Relaxed surfaces of BaAg2SnS4 (I-42m)

Miller indices refer to the conventional cell with roughly a = 7.0 Å, c = 8.1 Å. A slab's termination, or an adsorbate's site, needn't be the most stable one. Unless it was free, the lattice is the bulk crystal's, which may come from another functional.

A (001) slab (6 Ag, 3 Ba, 12 S and 3 Sn atoms), relaxed in r2SCAN+rVV10 with the first 10 atoms held:
24
Lattice="6.9536 0 0 0 6.9536 0 0 0 27.9941" pbc="T T F"
Ag 3.477 0 11.965
Ag 0 3.477 11.965
S 1.393 1.393 12.633
S 5.561 5.561 12.633
Sn 0 0 13.997
Ba 3.477 3.477 13.997
S 5.561 1.393 15.362
S 1.393 5.561 15.362
Ag 3.477 0 16.029
Ag 0 3.477 16.029
S 1.934 2.108 8.563
S 5.02 4.845 8.563
Ag 0 3.477 8.746
Sn 3.477 3.477 9.788
Ba 0 0 10.05
S 4.831 2.079 11.24
S 2.123 4.875 11.24
S 2.123 2.079 16.754
S 4.831 4.875 16.754
Ba 0 0 17.944
Sn 3.477 3.477 18.206
Ag 0 3.477 19.248
S 5.02 2.108 19.431
S 1.934 4.845 19.431

A (100) slab (8 Ag, 4 Ba, 16 S and 4 Sn atoms), relaxed in r2SCAN+rVV10 with the first 12 atoms held:
32
Lattice="6.9536 0 0 0 8.1294 0 0 0 29.0159" pbc="T T F"
Sn 3.477 0 12.77
Ag 0 2.032 12.77
Ba 3.477 4.065 12.77
Ag 0 6.097 12.77
S 2.084 1.365 14.162
S 4.87 6.765 14.162
S 5.561 2.7 14.854
S 1.393 5.429 14.854
Ba 0 0 16.246
Ag 3.477 2.032 16.246
Sn 0 4.065 16.246
Ag 3.477 6.097 16.246
S 5.608 2.522 7.853
S 1.345 5.607 7.853
Sn 0 4.065 9.073
Ag 3.644 2.624 9.322
Ag 3.309 5.505 9.322
Ba 0 0 9.394
S 1.472 2.717 10.507
S 5.482 5.412 10.507
S 4.901 1.378 11.423
S 2.053 6.751 11.423
S 1.424 2.687 17.593
S 5.53 5.443 17.593
S 4.948 1.348 18.509
S 2.005 6.782 18.509
Ba 3.477 4.065 19.622
Ag 0.167 1.44 19.694
Ag 6.786 6.689 19.694
Sn 3.477 0 19.943
S 2.131 1.543 21.163
S 4.822 6.587 21.163

A (101) slab (12 Ag, 6 Ba, 24 S and 6 Sn atoms), relaxed in r2SCAN+rVV10 with the first 22 atoms held:
48
Lattice="6.9536 0 0 0 10.6977 0 0 0 31.6526" pbc="T T F"
S 5.561 3.221 12.487
S 2.084 8.569 12.487
Ba 3.477 0.829 13.184
Ba 0 6.178 13.184
S 2.084 3.786 13.881
S 5.561 9.135 13.881
Ag 0 2.373 14.505
Ag 3.477 7.722 14.505
S 1.393 0.511 15.655
S 4.87 5.86 15.655
Sn 3.477 3.918 15.826
Sn 0 9.267 15.826
S 4.87 1.976 15.998
S 1.393 7.324 15.998
Ag 3.477 0.113 17.147
Ag 0 5.462 17.147
S 2.084 4.049 17.772
S 5.561 9.398 17.772
Ba 0 1.658 18.468
Ba 3.477 7.007 18.468
S 5.561 4.615 19.165
S 2.084 9.964 19.165
Ba 6.903 0.099 8.333
S 5.633 2.97 8.523
S 1.998 8.515 8.544
Ag 3.627 2.217 9.686
Ag 0.165 7.345 9.672
S 1.436 5.145 10.434
Sn 0.005 3.249 10.505
Sn 3.434 8.413 10.47
S 4.844 10.398 10.468
S 1.534 1.346 10.602
S 4.973 6.591 10.569
Ag 3.548 4.483 11.603
Ag 6.896 9.611 11.682
Ag 3.419 3.573 19.97
Ag 0.071 8.701 20.05
S 5.011 1.14 21.05
S 1.496 6.593 21.084
Sn 3.481 9.936 21.148
S 1.367 2.787 21.185
Sn 6.911 4.772 21.183
S 4.913 8.04 21.218
Ag 0.15 0.269 21.966
Ag 3.641 5.839 21.981
S 5.475 4.669 23.109
S 2.156 10.214 23.129
Ba 3.426 2.388 23.319

A (211) slab (8 Ag, 4 Ba, 16 S and 4 Sn atoms), relaxed in r2SCAN+rVV10 with the first 13 atoms held:
32
Lattice="6.3795 0 0 1.39 10.607 0 0 0 26.786" pbc="T T F"
Ag 3.19 5.698 11.625
S 7.249 6.857 11.57
S 5.828 10.346 11.968
S 4.659 3.628 12.156
Ba 2.59 9.614 12.351
Ag 0.6 2.922 13.077
S 3.992 7.018 13.709
Sn 6.379 6.838 13.803
Ag 4.39 0.146 14.529
S 2.069 1.305 14.475
S 0.649 4.794 14.872
S 7.249 8.683 15.061
Ba 3.79 4.062 15.255
S 6.377 7.358 7.955
S 4.592 1.858 8.613
Sn 2.181 7.355 8.742
Ag 0.062 0.373 9.044
S 3.127 5.238 8.998
S 3.279 9.374 9.137
Ba 6.279 4.46 9.522
Ag 5.833 8.927 9.849
Sn 3.782 1.799 10.852
S 1.396 1.948 10.874
Ag 3.311 7.993 16.012
S 5.118 1.469 16.622
Sn 1.137 1.289 16.72
Ag 6.464 4.785 17.649
S 4.702 6.447 17.701
S 3.069 9.822 17.823
Ba 6.189 9.173 17.877
Ag 3.138 4.804 18.298
S 1.594 3.022 18.408

A (110) slab (12 Ag, 6 Ba, 24 S and 6 Sn atoms), relaxed in r2SCAN+rVV10 with the first 24 atoms held:
48
Lattice="8.1294 0 0 0 9.8338 0 0 0 30.5508" pbc="T T F"
S 1.365 0 12.328
S 5.429 4.917 12.328
Ag 2.032 2.458 12.817
Ag 6.097 2.458 12.817
Ag 2.032 7.375 12.817
Ag 6.097 7.375 12.817
S 5.429 0 13.306
S 1.365 4.917 13.306
Ba 0 0 15.275
Sn 4.065 0 15.275
S 2.7 1.97 15.275
S 6.765 2.947 15.275
Sn 0 4.917 15.275
Ba 4.065 4.917 15.275
S 6.765 6.887 15.275
S 2.7 7.864 15.275
S 5.429 0 17.245
S 1.365 4.917 17.245
Ag 2.032 2.458 17.734
Ag 6.097 2.458 17.734
Ag 2.032 7.375 17.734
Ag 6.097 7.375 17.734
S 1.365 0 18.223
S 5.429 4.917 18.223
S 5.428 5.207 8.241
S 1.364 9.544 8.241
Ag 1.889 1.963 8.635
Ag 5.954 2.954 8.635
Sn 4.162 5.154 10.268
Sn 0.097 9.597 10.268
S 6.861 1.77 10.437
S 2.796 3.147 10.437
S 2.606 6.942 10.354
S 6.671 7.809 10.354
Ba 8.119 5.022 10.47
Ba 4.054 9.728 10.47
Ba 4.054 0.106 20.081
Ba 8.119 4.811 20.081
S 2.796 6.687 20.114
S 6.861 8.064 20.114
S 6.671 2.025 20.197
S 2.606 2.892 20.197
Sn 0.097 0.237 20.283
Sn 4.162 4.68 20.283
Ag 5.954 6.88 21.915
Ag 1.889 7.871 21.915
S 1.364 0.29 22.31
S 5.428 4.627 22.31

A (321) slab (12 Ag, 6 Ba, 24 S and 6 Sn atoms), relaxed in r2SCAN+rVV10 with the first 19 atoms held:
48
Lattice="6.3795 0 0 0.1902 16.4177 0 0 0 27.0645" pbc="T T F"
Ag 3.19 3.681 11.502
S 4.659 1.549 11.658
S 0.869 4.831 11.653
S 2.792 10.59 11.91
Sn 5.18 10.396 11.971
Ag 0.6 0.692 12.44
S 5.828 8.195 12.662
Ba 2.59 7.407 12.909
Ag 4.58 14.121 13.378
S 6.049 11.989 13.535
S 2.259 15.271 13.529
Sn 6.379 4.418 13.847
S 3.992 4.612 13.786
Ag 1.99 11.132 14.316
S 0.649 2.217 14.538
Ba 3.79 1.429 14.785
Ag 5.78 8.143 15.255
S 0.869 6.011 15.411
S 3.459 9.293 15.406
S 4.601 0.582 7.82
S 0.083 5.992 8.145
S 3.178 3.645 8.812
Sn 2.252 5.773 8.932
Ba 6.326 2.768 9.142
Ag 4.977 12.556 9.456
S 5.869 10.387 9.622
S 3.405 7.653 9.716
Sn 3.697 0.167 9.896
Ag 1.629 9.292 9.889
S 1.318 0.043 10.05
Ag 5.933 7.057 10.365
S 4.55 14.385 10.838
Ba 1.413 13.517 11.175
Sn 1.226 15.024 15.712
S 5.223 15.017 15.703
Ag 3.373 5.212 16.17
S 1.871 12.763 16.301
Ba 5.13 11.768 16.584
Ag 0.075 1.727 17.351
S 4.709 3.344 17.629
S 0.273 9.071 17.566
Sn 2.661 8.803 17.659
S 1.774 16.281 17.736
Ag 3.119 1.651 17.926
Ba 6.253 5.972 18.278
S 3.137 6.54 18.323
Ag 2.193 11.908 18.473
S 3.7 10.272 19.258
